Relaxed surfaces of Al3O6Ag2Au7 (C2/m)

Miller indices refer to the conventional cell with roughly a = 5.0 Å, b = 8.7 Å, c = 11.1 Å, beta = 98.7°. A slab's termination, or an adsorbate's site, needn't be the most stable one. Unless it was free, the lattice is the bulk crystal's, which may come from another functional.

A (131) slab (10 Ag, 15 Al, 35 Au and 30 O atoms), relaxed in r2SCAN:
90
Lattice="8.6507 0 0 2.9553 11.4951 0 0 0 25.0388" pbc="T T F"
O 2.887 3.3 7.257
O 5.772 3.421 7.327
O 8.652 3.391 7.327
Ag 2.891 5.481 7.6
Au 8.666 5.542 7.612
Au 5.748 5.546 7.661
Au 4.364 8.001 7.678
Au 7.246 7.972 7.668
Au 10.128 7.978 7.671
Au 2.952 10.396 7.741
Ag 8.715 10.444 7.744
Au 5.844 10.397 7.758
Al 1.45 2.381 7.873
Al 4.329 2.396 7.883
Al 7.205 2.411 7.896
O 2.885 1.062 8.222
O 5.763 1.147 8.164
O 8.653 1.101 8.154
O 1.445 2.626 9.69
O 4.317 2.629 9.705
O 7.22 2.604 9.705
Al 5.775 1.451 10.138
Au 1.425 4.791 10.146
Au 4.316 4.797 10.14
Ag 7.218 4.773 10.132
Au 2.914 7.195 10.09
Au 5.802 7.206 10.092
Au 8.694 7.219 10.102
Au 7.296 9.633 10.136
Au 10.179 9.643 10.135
Ag 4.391 9.666 10.139
Al 2.878 1.426 10.158
Al 8.651 1.443 10.151
O 1.427 0.313 10.633
O 4.342 0.291 10.62
O 7.205 0.295 10.634
O 2.892 1.832 12.011
O 5.767 1.88 12.009
O 8.645 1.87 12.026
Al 1.448 0.713 12.508
Al 4.325 0.714 12.519
Al 7.202 0.715 12.531
Ag 2.881 3.979 12.519
Au 5.751 4.013 12.537
Au 8.649 4.019 12.523
Au 4.367 6.467 12.526
Au 7.239 6.457 12.513
Au 10.128 6.462 12.519
Au 2.957 8.905 12.515
Au 5.855 8.911 12.502
Ag 8.724 8.945 12.52
O 5.839 11.043 13.03
O 2.961 11.054 13.013
O 8.714 11.092 13.027
O 1.445 1.133 14.404
O 4.308 1.137 14.419
O 7.224 1.116 14.406
Al 5.773 0.003 14.881
Au 1.427 3.281 14.903
Au 4.31 3.29 14.903
Ag 7.215 3.258 14.899
Au 2.912 5.705 14.937
Au 5.804 5.718 14.947
Au 8.692 5.729 14.949
Au 7.29 8.126 14.899
Au 10.181 8.133 14.893
Ag 4.388 8.151 14.906
Al 2.955 11.481 14.888
Al 5.831 11.473 14.9
O 4.386 10.32 15.334
O 7.289 10.294 15.333
O 10.16 10.298 15.348
O 5.765 0.366 16.817
O 2.888 0.282 16.874
O 8.648 0.328 16.885
Al 4.401 10.513 17.143
Al 7.277 10.528 17.156
Al 10.156 10.543 17.166
Ag 2.891 2.479 17.295
Au 5.761 2.527 17.28
Au 8.654 2.528 17.297
Au 1.478 4.945 17.367
Au 7.242 4.922 17.361
Au 4.36 4.952 17.37
Au 2.94 7.382 17.426
Au 5.858 7.378 17.378
Ag 8.715 7.443 17.439
O 2.953 9.533 17.712
O 5.834 9.502 17.712
O 8.719 9.623 17.782

A (10-1) slab (10 Ag, 15 Al, 35 Au and 30 O atoms), relaxed in r2SCAN:
90
Lattice="8.6504 0 0 0 11.5313 0 0 0 25.0013" pbc="T T F"
O 2.879 9.545 7.327
O 5.771 9.545 7.327
O 0 9.58 7.285
Ag 0 7.416 7.594
Ag 0 2.474 7.714
Au 2.911 2.505 7.709
Au 5.74 2.505 7.709
Au 1.449 4.934 7.664
Au 4.325 4.935 7.661
Au 7.201 4.934 7.664
Au 2.906 7.404 7.678
Au 5.745 7.404 7.678
Al 1.425 10.542 7.882
Al 4.325 10.541 7.883
Al 7.226 10.542 7.882
O 2.875 0.306 8.14
O 5.776 0.306 8.14
O 0 0.303 8.203
O 1.453 10.33 9.705
O 7.197 10.33 9.705
O 4.325 10.351 9.691
Au 1.426 3.285 10.089
Ag 4.325 3.265 10.09
Au 7.225 3.285 10.089
Au 0 5.732 10.089
Au 2.876 5.742 10.074
Au 5.774 5.742 10.074
Al 0 11.524 10.134
Al 2.896 11.518 10.138
Al 5.754 11.518 10.138
Au 1.421 8.167 10.172
Ag 4.325 8.19 10.157
Au 7.229 8.167 10.172
O 1.455 1.141 10.597
O 4.325 1.123 10.622
O 7.195 1.141 10.597
O 0 11.134 11.989
O 2.874 11.11 12.016
O 5.776 11.11 12.016
Au 2.893 4.036 12.44
Au 5.758 4.036 12.44
Al 1.427 0.739 12.501
Al 4.325 0.739 12.501
Al 7.223 0.739 12.501
Ag 0 4.013 12.467
Au 1.454 6.505 12.501
Au 4.325 6.505 12.501
Au 7.196 6.505 12.501
Ag 0 8.996 12.534
Au 2.893 8.974 12.561
Au 5.758 8.974 12.561
O 0 1.875 13.013
O 2.874 1.899 12.985
O 5.776 1.899 12.985
O 1.455 0.337 14.404
O 7.195 0.337 14.404
O 4.325 0.355 14.38
Au 1.421 4.842 14.829
Ag 4.325 4.82 14.844
Au 7.229 4.842 14.829
Al 0 1.485 14.867
Al 2.896 1.491 14.863
Al 5.754 1.491 14.863
Au 0 7.278 14.912
Au 2.876 7.268 14.927
Au 5.774 7.268 14.927
Au 1.426 9.724 14.912
Ag 4.325 9.745 14.911
Au 7.225 9.724 14.912
O 1.453 2.68 15.297
O 4.325 2.659 15.311
O 7.197 2.68 15.297
O 0 1.175 16.798
O 2.875 1.172 16.861
O 5.776 1.172 16.861
Al 1.425 2.467 17.12
Al 4.325 2.469 17.118
Al 7.226 2.467 17.12
Au 2.906 5.606 17.323
Au 5.745 5.606 17.323
Au 1.449 8.076 17.337
Au 4.325 8.074 17.34
Au 7.201 8.076 17.337
Ag 0 10.535 17.287
Au 2.911 10.505 17.292
Au 5.74 10.505 17.292
Ag 0 5.594 17.407
O 0 3.429 17.716
O 2.879 3.464 17.674
O 5.771 3.464 17.674
